Relaxed crystal structures

MnAlGe (P4/nmm), relaxed in PBEsol:
{"group": "P4/nmm", "origin": 1, "cell": {"a": 3.85, "c": 5.82}, "sites": [["Mn", "2a", 0, 0, 0], ["Al", "2c", 0, 0.5, 0.2935], ["Ge", "2c", 0, 0.5, 0.7265]]}

VCrAl (I4mm), relaxed in r2SCAN:
{"group": "I4mm", "cell": {"a": 3.125, "c": 8.598}, "sites": [["Al", "2a", 0, 0, 0], ["Cr", "2a", 0, 0, 0.3246], ["V", "2a", 0, 0, 0.6826]]}

Cr3Al2Ge (P-3m1), relaxed in r2SCAN:
{"group": "P-3m1", "cell": {"a": 4.393, "c": 5.316}, "sites": [["Ge", "1a", 0, 0, 0], ["Al", "2d", "1/3", "2/3", 0.6406], ["Cr", "1b", 0, 0, 0.5], ["Cr", "2d", "1/3", "2/3", 0.1438]]}

TiCr3Al2 (P-3m1), relaxed in r2SCAN:
{"group": "P-3m1", "cell": {"a": 4.361, "c": 5.337}, "sites": [["Ti", "1a", 0, 0, 0], ["Al", "2d", "1/3", "2/3", 0.6757], ["Cr", "1b", 0, 0, 0.5], ["Cr", "2d", "1/3", "2/3", 0.1736]]}

VCrAl (P-3m1), relaxed in r2SCAN:
{"group": "P-3m1", "cell": {"a": 4.304, "c": 5.318}, "sites": [["V", "1a", 0, 0, 0], ["Al", "2d", "1/3", "2/3", 0.6827], ["V", "1b", 0, 0, 0.5], ["Cr", "2d", "1/3", "2/3", 0.1776]]}

V2Cr2GaAl (P3m1), relaxed in r2SCAN:
{"group": "P3m1", "cell": {"a": 4.294, "c": 5.315}, "sites": [["V", "1a", 0, 0, 0], ["V", "1a", 0, 0, 0.501], ["Al", "1b", "1/3", "2/3", 0.692], ["Ga", "1c", "2/3", "1/3", 0.3122], ["Cr", "1b", "1/3", "2/3", 0.1854], ["Cr", "1c", "2/3", "1/3", 0.8212]]}

NbVCr2Al2 (P-3m1), relaxed in r2SCAN:
{"group": "P-3m1", "cell": {"a": 4.393, "c": 5.375}, "sites": [["Nb", "1a", 0, 0, 0], ["Al", "2d", "1/3", "2/3", 0.6806], ["V", "1b", 0, 0, 0.5], ["Cr", "2d", "1/3", "2/3", 0.1811]]}

VCrAl (P3m1), relaxed in r2SCAN:
{"group": "P3m1", "cell": {"a": 4.305, "c": 5.321}, "sites": [["V", "1a", 0, 0, 0], ["V", "1b", "1/3", "2/3", 0.1654], ["Al", "1c", "2/3", "1/3", 0.3317], ["Cr", "1a", 0, 0, 0.4888], ["Al", "1b", "1/3", "2/3", 0.6712], ["Cr", "1c", "2/3", "1/3", 0.8425]]}

NbV3Cr4Al4 (P-3m1), relaxed in r2SCAN:
{"group": "P-3m1", "cell": {"a": 4.351, "c": 10.714}, "sites": [["Nb", "1a", 0, 0, 0], ["V", "1b", 0, 0, 0.5], ["V", "2c", 0, 0, 0.246], ["Cr", "2d", "1/3", "2/3", 0.0905], ["Cr", "2d", "1/3", "2/3", 0.5874], ["Al", "2d", "1/3", "2/3", 0.343], ["Al", "2d", "1/3", "2/3", 0.8362]]}

NbV3Cr4Al4 (P-3m1), relaxed in PBEsol:
{"group": "P-3m1", "cell": {"a": 4.249, "c": 10.461}, "sites": [["Nb", "1a", 0, 0, 0], ["V", "1b", 0, 0, 0.5], ["V", "2c", 0, 0, 0.2559], ["Cr", "2d", "1/3", "2/3", 0.0929], ["Cr", "2d", "1/3", "2/3", 0.5885], ["Al", "2d", "1/3", "2/3", 0.3467], ["Al", "2d", "1/3", "2/3", 0.8419]]}

NbV3Cr4Al4 (P4mm), relaxed in r2SCAN:
{"group": "P4mm", "cell": {"a": 4.425, "c": 8.779}, "sites": [["Al", "1a", 0, 0, 0.0022], ["Al", "1b", 0.5, 0.5, 1], ["Al", "2c", 0.5, 0, 0.4933], ["Cr", "1a", 0, 0, 0.3193], ["Cr", "1b", 0.5, 0.5, 0.3187], ["Cr", "2c", 0.5, 0, 0.8289], ["Nb", "1a", 0, 0, 0.6828], ["V", "1b", 0.5, 0.5, 0.687], ["V", "2c", 0.5, 0, 0.1792]]}
